Relaxed structures: R-3 TiNb3O6(10-11) on F-43m ZnS(110)

1 cell of TiNb3O6(10-11) on 2 of ZnS(110), with [01-1-1] along [1-1-2]; the film is strained by +1.1% and −3.9% in the plane and +1.1% along its normal. The learned potential PET-MAD placed the film on the substrate, for up to three pairs of terminations. DFT then relaxed up to 6 Å on each side of the interface, with the rest of the substrate held and the rest of the film rigid, and the same atoms of each slab alone.

The interface (24 Nb, 48 O, 20 S, 8 Ti and 20 Zn atoms), relaxed in r2SCAN+rVV10:
120
Lattice="3.7975 5.3705 0 -3.7975 5.3705 0 0 0 56" pbc="T T F"
S -0.002 4.121 6.612
S -0.002 9.491 6.612
Zn -1.902 3.067 7.177
Zn 1.896 3.068 7.177
Zn 0.002 5.366 8.552
Zn 0.002 10.737 8.552
S -1.898 6.714 8.653
S 1.9 6.714 8.653
S 0.001 4.047 10.511
S 0.001 9.418 10.511
Zn -1.898 2.696 10.56
Zn 1.9 2.696 10.56
Zn 0 0 12.431
Zn 0 5.37 12.431
S -1.899 6.713 12.431
S 1.899 6.713 12.431
Zn -1.899 2.685 14.329
Zn 1.899 2.685 14.329
S 0 4.028 14.329
S 0 9.398 14.329
Zn 0 0 16.228
Zn 0 5.37 16.228
S -1.899 6.713 16.228
S 1.899 6.713 16.228
Zn -1.899 2.685 18.127
Zn 1.899 2.685 18.127
S 0 4.028 18.127
S 0 9.398 18.127
Zn -0.013 5.343 20.045
Zn -3.779 5.391 20.007
S -1.877 6.732 20.031
S 1.883 6.692 20.009
S -0.011 3.948 21.913
Zn 1.854 8.032 21.903
Zn -1.824 8.065 21.952
S 0.038 9.471 21.955
Zn 0.102 0.475 23.486
Zn -0.234 5.212 23.831
S 1.758 6.614 23.758
S -1.777 6.897 23.91
O -0.561 3.956 25.376
O -0.058 0.836 25.945
Nb -1.563 2.312 26.109
O 0.577 8.814 26.354
Ti 2.934 4.569 26.592
O 1.331 5.886 26.811
O 1.728 3.203 27.025
Nb -0.037 4.279 27.268
Nb 0.664 1.634 27.7
O -1.524 5.565 27.842
O 3.405 5.155 28.333
Nb -2.533 3.767 28.37
Nb 1.884 6.5 28.763
O 0.162 7.574 29.077
O 0.562 4.875 29.321
O 1.322 1.89 29.681
Ti -0.942 6.214 29.781
Nb -0.283 3.079 29.882
O -1.902 4.418 30.236
O 2.461 6.796 30.694
O -0.599 6.328 31.607
O -0.023 3.342 32.07
Nb -1.644 4.691 32.424
Ti -0.985 1.548 32.524
O -3.273 5.856 32.653
O 1.321 8.271 33.012
O 1.685 5.58 33.218
Nb -0.059 6.66 33.551
Nb 0.639 4.005 33.929
O -1.544 7.948 34.076
O -0.385 2.21 34.479
Nb -2.573 6.148 34.622
Nb -1.879 3.491 35.002
O 0.173 9.94 35.336
O 0.541 7.252 35.538
O 1.33 4.294 35.899
Ti -0.951 8.608 36.027
Nb -0.296 5.464 36.127
O -1.907 6.807 36.487
O -1.336 3.824 36.944
O -0.599 8.727 37.858
O -0.023 5.74 38.321
Nb -1.644 7.09 38.675
Ti -0.985 3.947 38.774
O 0.525 2.884 38.903
O -2.476 5.299 39.263
O 1.685 7.978 39.468
Nb -0.059 9.058 39.801
Nb 0.639 6.404 40.179
O 2.253 4.976 40.327
O -0.385 4.608 40.729
Nb 1.225 3.176 40.873
Nb -1.879 5.889 41.253
O 0.173 1.598 41.587
O 0.541 9.65 41.788
O 1.33 6.692 42.149
Ti 2.846 5.636 42.278
Nb -0.296 7.862 42.378
O 1.891 3.835 42.737
O -1.336 6.222 43.195
O 3.199 5.755 44.108
O -0.026 8.144 44.561
Nb 2.147 4.101 44.937
Ti -0.982 6.352 45.018
O 0.546 5.295 45.164
O 1.323 2.305 45.509
O -2.072 4.99 45.716
Nb -0.013 0.665 46.037
Nb 0.62 8.81 46.411
O 2.249 7.362 46.479
O -0.373 7.003 46.98
Nb 1.228 5.528 47.13
Nb 1.952 2.891 47.592
O 0.186 3.937 47.853
O 0.585 1.308 48.044
Ti -1.069 2.535 48.216
O -2.429 3.766 48.405
Nb -0.334 10.232 48.639
O 1.971 6.315 48.955
O -1.246 8.698 49.385

The strained slab of R-3 TiNb3O6(10-11) alone (24 Nb, 48 O and 8 Ti atoms), relaxed in r2SCAN+rVV10:
80
Lattice="3.7975 5.3705 0 -3.7975 5.3705 0 0 0 38.4" pbc="T T F"
O -0.612 3.861 7.224
O -0.084 0.871 7.684
Nb -1.558 2.336 7.955
O 0.562 8.819 8.184
Ti 2.938 4.608 8.37
O 1.329 5.865 8.582
O 1.73 3.208 8.755
Nb -0.041 4.275 9.035
Nb 0.672 1.636 9.481
O -1.517 5.567 9.638
O 3.417 5.161 10.107
Nb -2.52 3.762 10.176
Nb 1.896 6.496 10.573
O 0.178 7.572 10.886
O 0.577 4.883 11.127
O 1.341 1.897 11.454
Ti -0.924 6.21 11.577
Nb -0.262 3.081 11.672
O -1.887 4.416 12.037
O 2.481 6.798 12.49
O -0.578 6.33 13.404
O -0.003 3.344 13.867
Nb -1.624 4.694 14.221
Ti -0.964 1.55 14.32
O -3.253 5.858 14.449
O 1.342 8.274 14.809
O 1.706 5.582 15.014
Nb -0.039 6.662 15.347
Nb 0.659 4.007 15.725
O -1.524 7.95 15.873
O -0.365 2.212 16.275
Nb -2.552 6.15 16.419
Nb -1.859 3.493 16.799
O 0.193 9.943 17.133
O 0.561 7.254 17.334
O 1.35 4.296 17.695
Ti -0.931 8.61 17.824
Nb -0.276 5.466 17.924
O -1.886 6.809 18.283
O -1.316 3.826 18.741
O -0.578 8.729 19.654
O -0.003 5.742 20.117
Nb -1.624 7.092 20.471
Ti -0.964 3.949 20.571
O 0.545 2.886 20.7
O -2.456 5.301 21.059
O 1.706 7.98 21.265
Nb -0.039 9.06 21.598
Nb 0.659 6.406 21.976
O 2.273 4.978 22.123
O -0.365 4.61 22.526
Nb 1.245 3.178 22.669
Nb -1.859 5.892 23.049
O 0.193 1.6 23.384
O 0.561 9.653 23.585
O 1.35 6.695 23.946
Ti 2.866 5.638 24.074
Nb -0.276 7.864 24.175
O 1.911 3.838 24.534
O -1.316 6.224 24.991
O 3.219 5.757 25.905
O -0.006 8.146 26.358
Nb 2.168 4.104 26.734
Ti -0.962 6.354 26.815
O 0.567 5.297 26.961
O 1.343 2.307 27.306
O -2.052 4.993 27.513
Nb 0.008 0.667 27.833
Nb 0.64 8.812 28.208
O 2.269 7.365 28.276
O -0.352 7.005 28.777
Nb 1.248 5.53 28.927
Nb 1.972 2.893 29.389
O 0.206 3.939 29.65
O 0.605 1.31 29.841
Ti -1.048 2.537 30.013
O -2.409 3.768 30.202
Nb -0.314 10.234 30.436
O 1.991 6.317 30.752
O -1.226 8.7 31.182
